Relaxed point defects in LiSi2N3 (Cmc21)

Each is one defect in a periodic cell, named by the atoms that it adds and removes. Nearby atoms may have rearranged, and its site needn't be the most stable one. Unless it was free, the lattice is the bulk crystal's, which may come from another functional.

Li in place of one N atom (Li17N47Si32, charge -3, atomic moments summing to 0.5 μB), loosely relaxed in r2SCAN+rVV10:
96
Lattice="0 -10.5479 0 -9.1908 -5.274 0 0 -5.274 -9.5423" pbc="T T T"
Si -7.865 -18.238 -9.54
N -0.004 -11.667 -9.366
N -4.576 -14.283 -9.279
N -4.575 -9.058 -9.281
N -0.01 -6.479 -9.258
N -2.803 -16.56 -8.979
N -1.811 -13.934 -8.972
N -6.398 -11.278 -8.985
N -2.807 -11.306 -8.982
N -1.796 -8.666 -8.971
N -6.23 -16.519 -8.882
N -7.363 -13.913 -8.943
Li -5.596 -18.346 -8.367
Si -7.757 -8.702 -7.489
Li -9.105 -16.681 -7.324
Si -3.086 -11.426 -7.259
Si -6.145 -11.347 -7.253
Si -6.139 -16.577 -7.18
Si -1.507 -14.07 -7.241
Si -7.66 -14.008 -7.216
Li -4.611 -13.977 -7.201
Li -9.16 -11.327 -7.179
Si -1.5 -8.785 -7.247
Si -3.104 -6.149 -7.243
Li -4.54 -8.869 -6.859
N -9.175 -14.634 -6.833
N -4.615 -11.967 -6.844
N -4.615 -6.755 -6.806
N -0.021 -4.083 -6.741
N -2.815 -15.089 -6.593
N -1.837 -12.462 -6.594
N -7.397 -12.408 -6.566
N -6.425 -9.775 -6.576
N -2.752 -9.831 -6.59
N -1.827 -7.179 -6.602
N -7.362 -17.649 -6.541
N -6.385 -14.994 -6.524
Si -7.658 -17.6 -4.864
Si -3.095 -14.958 -4.86
Si -1.513 -12.341 -4.877
Si -6.15 -9.689 -4.881
Si -3.067 -9.699 -4.87
Si -1.53 -7.039 -4.871
Si -6.147 -14.921 -4.788
Si -7.685 -12.324 -4.813
Li -4.637 -12.323 -4.766
Li -9.164 -9.704 -4.771
Li -4.619 -7.066 -4.75
Li -9.163 -14.993 -4.669
N -0.005 -11.78 -4.451
N -4.596 -9.11 -4.521
N -0.026 -6.45 -4.467
N -4.597 -14.357 -4.448
N -7.398 -13.914 -4.156
N -6.427 -11.268 -4.199
N -2.762 -11.289 -4.211
N -7.351 -8.635 -4.169
N -1.857 -8.633 -4.227
N -6.411 -6.009 -4.191
N -2.793 -6.012 -4.213
N -1.839 -3.381 -4.197
Si -6.195 -11.418 -2.454
Si -3.09 -11.416 -2.497
Si -7.643 -8.764 -2.453
Si -1.541 -8.807 -2.51
Si -3.066 -6.167 -2.483
Si -6.105 -6.13 -2.472
Si -1.53 -3.512 -2.478
Li -4.633 -14.041 -2.375
Li 0.001 -11.457 -2.43
Li -4.615 -8.781 -2.405
Si -7.695 -14.048 -2.317
N -0.056 -9.496 -2.269
N -4.622 -11.99 -2.173
Li -9.162 -11.394 -2.213
N -9.185 -9.322 -2.1
N -4.587 -6.77 -2.134
N -6.334 -15.097 -1.882
N -7.457 -12.396 -1.89
N -1.858 -12.467 -1.807
N -6.399 -9.797 -1.786
N -2.808 -9.825 -1.829
N -7.365 -7.164 -1.8
N -1.837 -7.224 -1.83
N -2.76 -4.572 -1.816
Li -4.49 -12.25 -0.271
Li -0.056 -9.749 -0.171
Li -9.123 -9.73 -0.058
Si -3.08 -9.657 -0.092
Si -7.643 -7.031 -0.07
Li -4.623 -7.011 -0.057
Si -1.499 -7.043 -0.098
Si -3.08 -4.421 -0.085
Si -6.306 -4.23 -0.089
Si -1.531 -1.787 -0.084
Si -6.096 -9.712 -0.039

Li in place of one Si atom (Li17N48Si31, charge -3), relaxed in r2SCAN+rVV10:
96
Lattice="0 -10.5479 0 -9.1908 -5.274 0 0 -5.274 -9.5423" pbc="T T T"
Li -4.637 -17.614 -9.538
Li -4.596 -12.332 -9.526
N -4.603 -14.377 -9.301
N -9.182 -11.766 -9.268
N -0.002 -11.699 -9.298
N -4.591 -9.095 -9.292
Li -9.114 -20.231 -9.121
N -7.397 -19.202 -9.14
N -2.775 -16.553 -8.966
N -6.42 -16.549 -8.978
N -7.368 -13.918 -8.97
N -1.864 -13.896 -8.966
N -6.388 -11.291 -8.979
N -2.765 -11.276 -8.972
N -1.819 -8.649 -8.963
Li -4.607 -14.056 -7.254
Li -4.698 -8.747 -7.251
Li -9.148 -16.731 -7.225
Si -6.173 -16.685 -7.224
Si -1.536 -14.111 -7.219
Si -7.643 -14.031 -7.233
Li -9.168 -11.411 -7.191
Si -6.077 -11.378 -7.228
Si -3.063 -11.446 -7.243
Li -7.665 -8.793 -7.228
Si -1.528 -8.782 -7.233
Si -3.107 -6.131 -7.237
N -9.18 -14.622 -6.86
N -4.566 -12.107 -6.929
N -4.623 -6.745 -6.888
N -0.142 -4.292 -6.895
N -7.447 -17.532 -6.565
N -2.923 -15.065 -6.589
N -6.342 -15.016 -6.594
N -1.803 -12.46 -6.577
N -7.363 -12.433 -6.581
N -6.188 -9.856 -6.561
N -2.784 -9.83 -6.579
N -1.843 -7.181 -6.579
Li -9.136 -9.728 -4.975
Si -7.671 -17.585 -4.918
Si -6.112 -14.951 -4.853
Si -3.104 -14.955 -4.859
Si -7.655 -12.311 -4.857
Si -1.507 -12.334 -4.859
Si -6.078 -9.682 -4.91
Si -1.517 -7.045 -4.862
Li -9.168 -15.002 -4.765
Li -4.601 -12.36 -4.834
Si -3.08 -9.684 -4.85
Li -4.624 -7.092 -4.822
N -9.188 -11.747 -4.457
N -4.602 -14.363 -4.402
N -0.006 -11.761 -4.399
N -4.571 -9.087 -4.386
N -7.37 -13.916 -4.201
N -6.394 -11.285 -4.198
N -2.783 -11.295 -4.2
N -1.808 -8.652 -4.207
N -7.349 -8.641 -4.224
N -6.401 -6.005 -4.194
N -2.783 -6.014 -4.205
N -1.837 -3.382 -4.199
Si -7.65 -14.039 -2.45
Si -6.131 -11.398 -2.484
Si -3.08 -11.412 -2.475
Si -7.654 -8.755 -2.514
Si -1.501 -8.783 -2.479
Si -6.102 -6.124 -2.484
Si -3.064 -6.145 -2.477
Si -1.515 -3.501 -2.486
Li -9.175 -16.657 -2.366
Li -4.606 -14.025 -2.359
Li -9.173 -11.378 -2.395
Li -4.596 -8.751 -2.372
N -9.179 -14.648 -2.135
N -4.604 -11.98 -2.073
N -9.178 -9.333 -2.092
N -4.582 -6.725 -2.081
N -7.397 -12.406 -1.856
N -6.374 -15.084 -1.846
N -1.837 -12.459 -1.806
N -6.419 -9.799 -1.824
N -2.761 -9.818 -1.82
N -7.353 -7.169 -1.817
N -1.812 -7.184 -1.823
N -2.752 -4.55 -1.813
Si -7.666 -12.364 -0.084
Si -6.133 -9.697 -0.098
Si -3.066 -9.678 -0.096
Si -1.515 -7.051 -0.088
Si -7.642 -7.039 -0.088
Si -6.161 -4.378 -0.084
Si -3.073 -4.413 -0.088
Si -1.522 -1.774 -0.083
Li -9.174 -9.694 -0.032

Li in place of one Si atom (Li17N48Si31, charge -2, atomic moments summing to 0.7 μB), loosely relaxed in r2SCAN+rVV10:
96
Lattice="0 -10.5479 0 -9.1908 -5.274 0 0 -5.274 -9.5423" pbc="T T T"
Li -9.144 -20.242 -9.51
Li -4.602 -12.336 -9.537
N -4.598 -14.384 -9.276
N -9.18 -11.755 -9.272
N -0.003 -11.696 -9.29
N -4.608 -9.087 -9.279
N -7.454 -19.232 -9.124
N -6.42 -16.564 -8.973
N -2.765 -16.552 -8.964
N -7.369 -13.925 -8.968
N -1.84 -13.897 -8.977
N -6.387 -11.298 -8.975
N -2.773 -11.273 -8.976
N -1.823 -8.647 -8.965
Si -1.608 -14.043 -7.251
Li -9.139 -16.688 -7.219
Si -6.178 -16.694 -7.221
Li -4.62 -14.06 -7.229
Si -7.645 -14.036 -7.233
Li -9.132 -11.426 -7.233
Si -6.071 -11.39 -7.227
Si -3.072 -11.425 -7.249
Li -7.617 -8.797 -7.216
Li -4.691 -8.751 -7.228
Si -1.526 -8.782 -7.237
Si -3.099 -6.15 -7.242
N -9.183 -14.623 -6.861
N -4.558 -12.108 -6.917
N -4.619 -6.73 -6.873
N -0.208 -4.287 -6.788
N -7.456 -17.556 -6.564
N -2.846 -15.087 -6.575
N -6.354 -15.029 -6.593
N -7.362 -12.438 -6.582
N -1.794 -12.439 -6.585
N -6.204 -9.871 -6.552
N -2.787 -9.82 -6.579
N -1.828 -7.177 -6.585
Si -7.664 -17.585 -4.907
Si -6.115 -14.954 -4.855
Si -7.651 -12.312 -4.857
Si -1.506 -12.323 -4.85
Si -6.077 -9.688 -4.9
Si -1.513 -7.047 -4.863
Li -9.167 -15.002 -4.781
Si -3.09 -14.958 -4.841
Li -4.6 -12.355 -4.827
Li -9.122 -9.692 -4.804
Si -3.079 -9.68 -4.849
Li -4.622 -7.086 -4.811
N -9.186 -11.732 -4.47
N -4.597 -14.364 -4.429
N -0.002 -11.756 -4.406
N -4.571 -9.085 -4.391
N -7.373 -13.919 -4.199
N -6.395 -11.288 -4.19
N -2.781 -11.292 -4.201
N -1.8 -8.652 -4.208
N -7.346 -8.642 -4.216
N -6.399 -6.004 -4.192
N -2.777 -6.015 -4.202
N -1.828 -3.377 -4.199
Si -7.649 -14.041 -2.452
Si -6.128 -11.404 -2.476
Si -3.079 -11.413 -2.475
Si -7.646 -8.759 -2.502
Si -1.505 -8.78 -2.482
Si -6.103 -6.126 -2.478
Si -3.068 -6.143 -2.475
Si -1.516 -3.5 -2.479
Li -9.173 -16.669 -2.388
Li -4.61 -14.025 -2.365
Li -9.169 -11.384 -2.391
Li -4.597 -8.75 -2.384
N -9.182 -14.648 -2.11
N -4.599 -11.985 -2.073
N -9.177 -9.342 -2.106
N -4.583 -6.728 -2.079
N -6.38 -15.086 -1.837
N -1.829 -12.455 -1.81
N -7.393 -12.416 -1.844
N -6.412 -9.803 -1.816
N -2.761 -9.816 -1.816
N -7.354 -7.171 -1.815
N -1.813 -7.181 -1.825
N -2.762 -4.544 -1.813
Si -7.673 -12.372 -0.077
Si -6.13 -9.705 -0.09
Si -3.072 -9.687 -0.098
Si -7.638 -7.046 -0.087
Si -1.516 -7.028 -0.099
Si -6.175 -4.384 -0.071
Si -3.088 -4.404 -0.089
Si -1.519 -1.777 -0.088
Li -4.635 -12.341 -0.004
Li -9.173 -9.695 -0.034

Si in place of one N atom (Li16N47Si33, charge +1), loosely relaxed in r2SCAN+rVV10:
96
Lattice="0 -10.5479 0 -9.1908 -5.274 0 0 -5.274 -9.5423" pbc="T T T"
N -4.605 -14.347 -9.276
N 0 -11.714 -9.273
N -4.585 -9.074 -9.276
N 0 -6.445 -9.255
N -7.33 -19.165 -8.985
N -6.414 -16.53 -8.973
N -2.783 -16.537 -8.969
N -7.372 -13.907 -8.977
N -1.858 -13.892 -8.986
N -6.406 -11.264 -8.968
N -2.778 -11.257 -8.974
N -1.818 -8.634 -8.977
Si -6.096 -16.66 -7.253
Si -3.094 -11.386 -7.253
Li 0 -6.893 -7.284
Si -7.619 -14.059 -7.244
Li -4.666 -14.013 -7.237
Si -1.758 -13.99 -7.246
Si -6.078 -11.401 -7.245
Li 0 -11.389 -7.195
Si -1.571 -8.785 -7.244
Si -7.431 -8.717 -7.246
Li -4.526 -8.737 -7.235
Si -3.11 -6.125 -7.246
N -4.579 -12.044 -6.882
N 0.001 -9.273 -6.879
N -4.61 -6.766 -6.882
Si 0 -4.715 -6.869
N -7.35 -17.674 -6.582
N -6.385 -15.08 -6.575
N -3.003 -15.041 -6.59
N -7.311 -12.465 -6.574
N -1.84 -12.399 -6.582
N -6.186 -9.768 -6.59
N -2.806 -9.805 -6.576
N -1.88 -7.192 -6.573
Si -7.662 -17.578 -4.862
Si -7.65 -12.313 -4.86
Si -1.528 -12.304 -4.862
Si -1.541 -7.039 -4.861
Li -9.189 -14.955 -4.802
Si -6.121 -14.944 -4.838
Si -3.134 -14.943 -4.846
Li -4.592 -12.346 -4.802
Si -6.057 -9.669 -4.846
Si -3.069 -9.67 -4.839
Li -4.596 -7.071 -4.803
N 0 -11.72 -4.495
N 0 -6.461 -4.456
N -4.625 -14.344 -4.391
N -4.566 -9.069 -4.393
N -7.392 -13.914 -4.204
N -1.82 -13.923 -4.226
N -6.4 -11.27 -4.207
N -2.78 -11.277 -4.198
Li -9.188 -9.762 -4.205
N -7.369 -8.648 -4.225
N -1.798 -8.641 -4.203
N -6.409 -6.004 -4.198
N -2.79 -5.995 -4.208
Si -7.667 -14.033 -2.479
Si -6.112 -11.398 -2.479
Si -3.076 -11.394 -2.477
Si -7.648 -8.751 -2.477
Si -1.521 -8.759 -2.479
Si -6.112 -6.121 -2.477
Si -3.078 -6.124 -2.48
Si -1.541 -3.477 -2.477
Li -4.608 -14.003 -2.372
Li 0 -11.369 -2.445
Li -4.583 -8.73 -2.373
Li 0 -6.166 -2.317
N -9.19 -9.362 -2.166
N -9.19 -14.62 -2.092
N -4.593 -11.978 -2.077
N -4.595 -6.705 -2.078
N -6.42 -15.075 -1.821
N -7.37 -12.433 -1.821
N -1.811 -12.431 -1.82
N -6.417 -9.798 -1.824
N -2.77 -9.8 -1.821
N -7.378 -7.157 -1.819
N -1.82 -7.159 -1.822
N -2.772 -4.523 -1.825
Si -7.659 -12.294 -0.097
Si -6.121 -9.668 -0.107
Si -3.092 -9.677 -0.111
Li -0.001 -9.681 -0.119
Si -7.65 -7.027 -0.092
Si -1.531 -7.02 -0.098
Si -6.098 -4.404 -0.111
Si -3.069 -4.394 -0.107
Si -1.541 -1.754 -0.092
Li -4.602 -12.327 -0.026
Li -9.19 -9.69 -0.039
Li -4.587 -7.053 -0.027

Si in place of one N atom (Li16N47Si33, charge +3), loosely relaxed in r2SCAN+rVV10:
96
Lattice="0 -10.5479 0 -9.1908 -5.274 0 0 -5.274 -9.5423" pbc="T T T"
Li -9.19 -14.931 -9.527
N -4.601 -14.347 -9.275
N 0 -11.712 -9.292
N -4.59 -9.072 -9.274
N 0.001 -6.414 -9.115
N -7.36 -19.211 -8.954
N -6.422 -16.547 -8.97
N -2.825 -16.543 -8.984
N -7.372 -13.916 -9.002
N -1.83 -13.937 -8.954
N -6.364 -11.27 -8.985
N -2.768 -11.273 -8.97
N -1.819 -8.642 -9.002
Si -6.152 -16.709 -7.251
Si -7.6 -14.078 -7.285
Si -5.976 -11.425 -7.284
Si -3.037 -11.434 -7.251
Si -1.589 -8.803 -7.285
Si -3.214 -6.151 -7.284
Si -1.813 -14.1 -7.229
Li -4.693 -14.037 -7.234
Li -9.189 -12.345 -7.23
Li 0 -11.388 -7.202
Si -7.376 -8.825 -7.229
Li -4.498 -8.762 -7.231
N -4.513 -12.088 -6.864
N 0.001 -9.194 -6.899
N -4.676 -6.813 -6.862
N -7.226 -12.474 -6.653
N -1.964 -7.201 -6.653
N -7.416 -17.765 -6.591
N -6.437 -15.125 -6.573
N -3.059 -15.087 -6.579
N -1.774 -12.492 -6.591
N -6.131 -9.815 -6.579
N -2.753 -9.85 -6.573
Si 0 -4.814 -6.489
N 0.001 -6.114 -5.193
Si -7.571 -12.257 -4.981
Si -1.62 -6.984 -4.981
Si -7.673 -17.588 -4.857
Si -1.517 -12.314 -4.858
Li -9.19 -14.954 -4.838
Si -6.174 -14.927 -4.845
Si -3.179 -14.925 -4.828
Li -4.563 -12.332 -4.772
Si -6.012 -9.651 -4.828
Si -3.017 -9.654 -4.844
Li -4.625 -7.057 -4.772
N 0 -11.719 -4.499
N -4.674 -14.329 -4.397
N -4.517 -9.055 -4.398
N -6.451 -16.528 -4.198
N -1.842 -13.92 -4.208
N -7.472 -13.833 -4.235
N -2.738 -11.254 -4.198
N -6.421 -11.244 -4.201
N -7.347 -8.645 -4.207
N -1.718 -8.56 -4.235
N -2.769 -5.97 -4.201
Li -9.19 -9.659 -4.069
Si -7.686 -14.009 -2.483
Si -6.112 -11.398 -2.471
Si -3.058 -11.379 -2.477
Li 0.001 -11.35 -2.471
Si -1.503 -8.735 -2.483
Si -6.13 -6.106 -2.477
Si -3.077 -6.123 -2.471
Li -4.616 -13.999 -2.377
Si -7.635 -8.738 -2.446
Li -4.574 -8.726 -2.377
Si -1.554 -3.464 -2.445
N -9.19 -9.357 -2.153
N -9.19 -14.621 -2.08
N -4.582 -11.974 -2.108
N -4.606 -6.701 -2.107
Li 0 -6.067 -1.896
N -6.427 -15.05 -1.84
N -7.382 -12.422 -1.811
N -1.781 -12.408 -1.797
N -6.407 -9.797 -1.824
N -2.763 -9.774 -1.84
N -7.409 -7.133 -1.798
N -1.807 -7.149 -1.812
N -2.783 -4.522 -1.824
Li -9.189 -14.962 -0.091
Si -7.656 -12.322 -0.072
Li -4.608 -12.339 -0.068
Si -6.111 -9.68 -0.109
Si -3.096 -9.68 -0.128
Li -4.58 -7.065 -0.068
Si -7.646 -7.013 -0.061
Si -1.535 -7.047 -0.073
Si -6.094 -4.406 -0.129
Si -3.08 -4.406 -0.109
Si -1.544 -1.738 -0.061

Si in place of one N atom (Li16N47Si33, charge +5), loosely relaxed in r2SCAN+rVV10:
96
Lattice="0 -10.5479 0 -9.1908 -5.274 0 0 -5.274 -9.5423" pbc="T T T"
Li -9.184 -15.005 -9.503
Li -0.14 -15.021 -9.507
Li -4.621 -12.354 -9.522
N -4.596 -8.784 -9.326
Si -4.629 -17.478 -9.181
N -9.177 -17.122 -9.151
N -4.631 -14.418 -9.196
N -0.046 -6.444 -9.21
N -6.333 -16.666 -9.019
N -2.913 -16.651 -9.025
N -7.38 -13.889 -8.944
N -1.867 -13.947 -8.946
N -2.809 -11.293 -8.932
N -6.463 -11.159 -8.944
N -1.83 -8.657 -8.925
N -4.615 -6.768 -7.301
Si -6.202 -16.67 -7.207
Si -7.686 -14.026 -7.22
Si -1.56 -14.043 -7.231
Si -6.14 -11.399 -7.22
Si -3.09 -11.427 -7.194
Si -1.523 -8.799 -7.192
Si -3.013 -6.143 -7.203
Li -4.62 -14.023 -7.145
Li -9.185 -11.423 -7.136
Li -0.049 -11.406 -7.098
Si -7.677 -8.787 -7.122
N -0.008 -4.115 -6.975
N -9.189 -14.658 -6.855
N -4.624 -12.007 -6.892
Li -4.589 -8.781 -6.848
N -7.387 -17.726 -6.559
N -6.421 -15.097 -6.594
N -2.79 -15.116 -6.572
N -7.383 -12.435 -6.559
N -1.849 -12.47 -6.543
N -6.406 -9.798 -6.548
N -2.79 -9.826 -6.548
N -1.832 -7.193 -6.55
Si -6.157 -14.968 -4.866
Li -4.619 -12.351 -4.903
Si -7.714 -17.591 -4.8
Si -3.087 -14.971 -4.837
Si -7.668 -12.315 -4.829
Si -1.566 -12.332 -4.816
Si -6.126 -9.674 -4.795
Si -3.08 -9.675 -4.818
Li -0.022 -9.712 -4.809
Si -1.52 -7.045 -4.815
Li -0.011 -4.446 -4.78
N -4.623 -14.362 -4.535
N -9.188 -11.712 -4.452
N -4.604 -9.045 -4.488
N -0.047 -11.723 -4.444
Li -4.616 -7.074 -4.388
N -7.394 -13.928 -4.188
N -2.867 -11.304 -4.15
N -7.415 -8.655 -4.174
N -1.809 -8.654 -4.17
N -6.435 -6.011 -4.182
N -2.806 -6.018 -4.172
N -1.826 -3.4 -4.185
N -6.358 -11.305 -4.14
Li -5.015 -14.091 -2.713
Si -7.731 -14.059 -2.483
Si -1.507 -3.543 -2.48
Si -6.163 -11.375 -2.409
Li -0.015 -11.361 -2.4
Si -3.075 -11.332 -2.436
Si -7.711 -8.758 -2.446
Li -4.624 -8.733 -2.389
Si -1.527 -8.742 -2.449
Si -6.161 -6.141 -2.436
Si -3.094 -6.139 -2.438
Li -0.031 -6.102 -2.417
N -4.627 -6.728 -2.088
N -0.028 -9.35 -1.998
N -0.017 -4.104 -2.017
N -6.457 -15.064 -1.792
N -7.387 -12.469 -1.803
N -1.91 -12.495 -1.789
N -6.438 -9.783 -1.795
N -2.804 -9.765 -1.797
N -7.42 -7.155 -1.788
N -1.821 -7.146 -1.781
N -2.82 -4.53 -1.768
N -4.621 -11.898 -1.743
Li -3.628 -13.411 -1.477
Si -7.696 -12.401 -0.105
Si -6.154 -9.615 -0.099
Si -3.113 -9.642 -0.095
Si -1.545 -7.077 -0.064
Si -7.702 -7.004 -0.072
Si -6.187 -4.3 -0.084
Si -1.502 -1.828 -0.092
Si -3.024 -4.447 -0.015

Si in place of one N atom (Li16N47Si33, charge -1), loosely relaxed in r2SCAN+rVV10:
96
Lattice="0 -10.5479 0 -9.1908 -5.274 0 0 -5.274 -9.5423" pbc="T T T"
Li 0 -14.977 -9.355
N -4.61 -14.335 -9.284
N -0.001 -11.694 -9.295
N -4.581 -9.059 -9.285
N 0 -6.504 -9.33
N -7.294 -19.123 -9
N -6.403 -16.517 -8.969
N -2.775 -16.519 -8.967
N -7.365 -13.895 -8.965
N -1.897 -13.85 -9
N -6.416 -11.245 -8.967
N -2.788 -11.241 -8.969
N -1.826 -8.621 -8.965
Li -0.002 -6.594 -7.368
Si -1.668 -13.997 -7.257
Si -7.52 -8.725 -7.258
Si -6.079 -16.646 -7.246
Si -7.643 -14.037 -7.234
Li -4.648 -13.993 -7.237
Si -6.116 -11.366 -7.235
Si -3.111 -11.372 -7.246
Li -0.002 -11.406 -7.19
Si -1.548 -8.763 -7.234
Li -4.545 -8.716 -7.237
Si -3.072 -6.09 -7.235
N -4.61 -12.019 -6.882
N 0 -9.33 -6.876
N -4.579 -6.739 -6.88
N -7.318 -17.656 -6.59
N -6.379 -15.05 -6.583
N -2.997 -15.011 -6.601
N -7.366 -12.437 -6.566
N -1.871 -12.38 -6.59
N -2.814 -9.775 -6.583
N -6.191 -9.739 -6.601
N -1.826 -7.166 -6.565
Si -9.19 -9.794 -6.548
Si -7.668 -17.596 -4.877
Si -3.12 -14.925 -4.858
Si -1.524 -12.322 -4.877
Si -6.071 -9.651 -4.859
Li -9.19 -14.965 -4.786
Si -6.121 -14.94 -4.845
Si -7.684 -12.307 -4.835
Li -4.599 -12.34 -4.8
Si -3.071 -9.666 -4.845
Li -4.59 -7.065 -4.801
Si -1.508 -7.034 -4.835
N 0 -11.728 -4.479
N -4.625 -14.351 -4.399
N -4.567 -9.075 -4.399
N -0.001 -6.586 -4.262
N -6.415 -16.541 -4.207
N -7.376 -13.917 -4.199
N -1.9 -13.876 -4.164
N -6.414 -11.257 -4.213
N -2.776 -11.266 -4.207
Li -9.188 -9.796 -4.237
N -7.291 -8.601 -4.164
N -1.814 -8.644 -4.199
N -2.777 -5.983 -4.213
Si -7.675 -14.024 -2.473
Si -6.123 -11.383 -2.486
Si -3.081 -11.381 -2.491
Si -1.514 -8.751 -2.473
Si -7.637 -8.729 -2.474
Si -6.108 -6.107 -2.49
Si -3.067 -6.109 -2.486
Si -1.552 -3.455 -2.474
Li -4.602 -13.994 -2.387
Li 0 -11.366 -2.375
Li -4.591 -8.72 -2.387
Li -0.001 -6.159 -2.277
N 0.001 -4.044 -2.152
N -9.19 -14.615 -2.063
N -4.601 -11.964 -2.095
N -4.588 -6.69 -2.094
N -6.41 -15.063 -1.826
N -7.361 -12.422 -1.82
N -1.844 -12.42 -1.811
N -6.426 -9.795 -1.808
N -2.78 -9.788 -1.826
N -7.346 -7.145 -1.811
N -1.83 -7.15 -1.82
N -2.764 -4.521 -1.808
Si -7.65 -12.285 -0.097
Si -6.124 -9.66 -0.096
Si -3.087 -9.652 -0.11
Si -7.647 -7.023 -0.1
Si -1.542 -7.011 -0.097
Si -6.104 -4.378 -0.11
Si -3.068 -4.385 -0.096
Si -1.545 -1.749 -0.101
Li -4.6 -12.311 -0.031
Li -4.589 -7.038 -0.029
Li 0 -4.382 -0.031

Si in place of one N atom (Li16N47Si33, charge -3), loosely relaxed in r2SCAN+rVV10:
96
Lattice="0 -10.5479 0 -9.1908 -5.274 0 0 -5.274 -9.5423" pbc="T T T"
Li -4.581 -17.598 -9.493
Li -9.19 -20.249 -9.383
N -4.622 -14.378 -9.268
N -9.176 -11.792 -9.332
N -0.006 -11.724 -9.306
N -4.582 -9.074 -9.305
N -7.31 -19.159 -9.015
N -6.424 -16.545 -8.967
N -2.744 -16.522 -8.968
N -7.367 -13.92 -8.968
N -1.928 -13.851 -9.011
N -6.385 -11.273 -9.027
N -2.778 -11.246 -8.979
N -1.831 -8.629 -8.968
Li -0.009 -6.591 -7.387
Si -1.608 -14.017 -7.267
Si -6.099 -11.37 -7.296
Si -3.102 -11.392 -7.255
Si -7.483 -8.754 -7.272
Li -9.183 -16.717 -7.178
Si -6.086 -16.652 -7.247
Si -7.633 -14.03 -7.207
Li -4.644 -14.028 -7.226
Si -1.548 -8.785 -7.23
Li -4.518 -8.725 -7.236
Si -3.056 -6.096 -7.239
N -9.19 -14.623 -6.902
N -4.601 -12.051 -6.931
N -4.571 -6.744 -6.927
N -6.107 -9.722 -6.72
N -7.311 -17.676 -6.597
N -6.37 -15.065 -6.587
N -2.967 -15.022 -6.61
N -7.358 -12.42 -6.644
N -1.869 -12.395 -6.586
N -2.813 -9.801 -6.586
N -1.831 -7.191 -6.568
Si -9.149 -9.818 -6.492
Si -7.747 -11.658 -5.039
Si -7.659 -17.624 -4.873
Si -3.122 -14.939 -4.866
Li -4.62 -12.397 -4.856
Si -1.529 -12.326 -4.873
Si -6.239 -9.816 -4.911
Li -9.156 -14.919 -4.796
Si -6.165 -14.934 -4.823
Si -3.145 -9.68 -4.844
Li -4.631 -7.128 -4.845
Si -1.509 -7.028 -4.829
N 0.001 -11.733 -4.492
N -4.666 -9.13 -4.474
N -4.627 -14.373 -4.419
N -7.427 -14.014 -4.226
N -1.92 -13.874 -4.15
N -2.797 -11.286 -4.197
Li -9.168 -9.798 -4.236
N -1.878 -8.651 -4.204
N -0.029 -6.628 -4.2
N -6.377 -6.046 -4.228
N -2.809 -5.998 -4.218
N -6.208 -11.426 -4.12
N -7.301 -8.601 -4.136
Si -7.683 -14.032 -2.568
Si -3.076 -11.399 -2.471
Si -7.627 -8.76 -2.47
Li -4.635 -8.754 -2.472
Si -1.521 -8.758 -2.493
Si -6.111 -6.126 -2.509
Si -3.082 -6.126 -2.496
Si -1.546 -3.47 -2.475
Li -9.174 -16.63 -2.397
Li -4.615 -14.003 -2.398
Si -6.064 -11.459 -2.442
Li -9.175 -11.468 -2.273
N -9.189 -9.343 -2.138
N -0.011 -9.334 -2.056
N -4.593 -6.716 -2.086
N -4.547 -11.988 -1.944
N -6.419 -15.087 -1.844
N -7.347 -12.46 -1.811
N -1.808 -12.427 -1.816
N -6.42 -9.837 -1.802
N -2.784 -9.797 -1.831
N -7.347 -7.17 -1.816
N -1.844 -7.159 -1.828
N -2.765 -4.534 -1.816
Si -7.655 -12.323 -0.112
Si -6.137 -9.69 -0.096
Si -3.095 -9.664 -0.119
Si -7.634 -7.051 -0.107
Si -1.55 -7.027 -0.114
Si -6.106 -4.395 -0.144
Si -3.069 -4.393 -0.106
Si -1.528 -1.761 -0.105
Li -9.18 -9.677 -0.004
Li -4.586 -7.071 -0.028
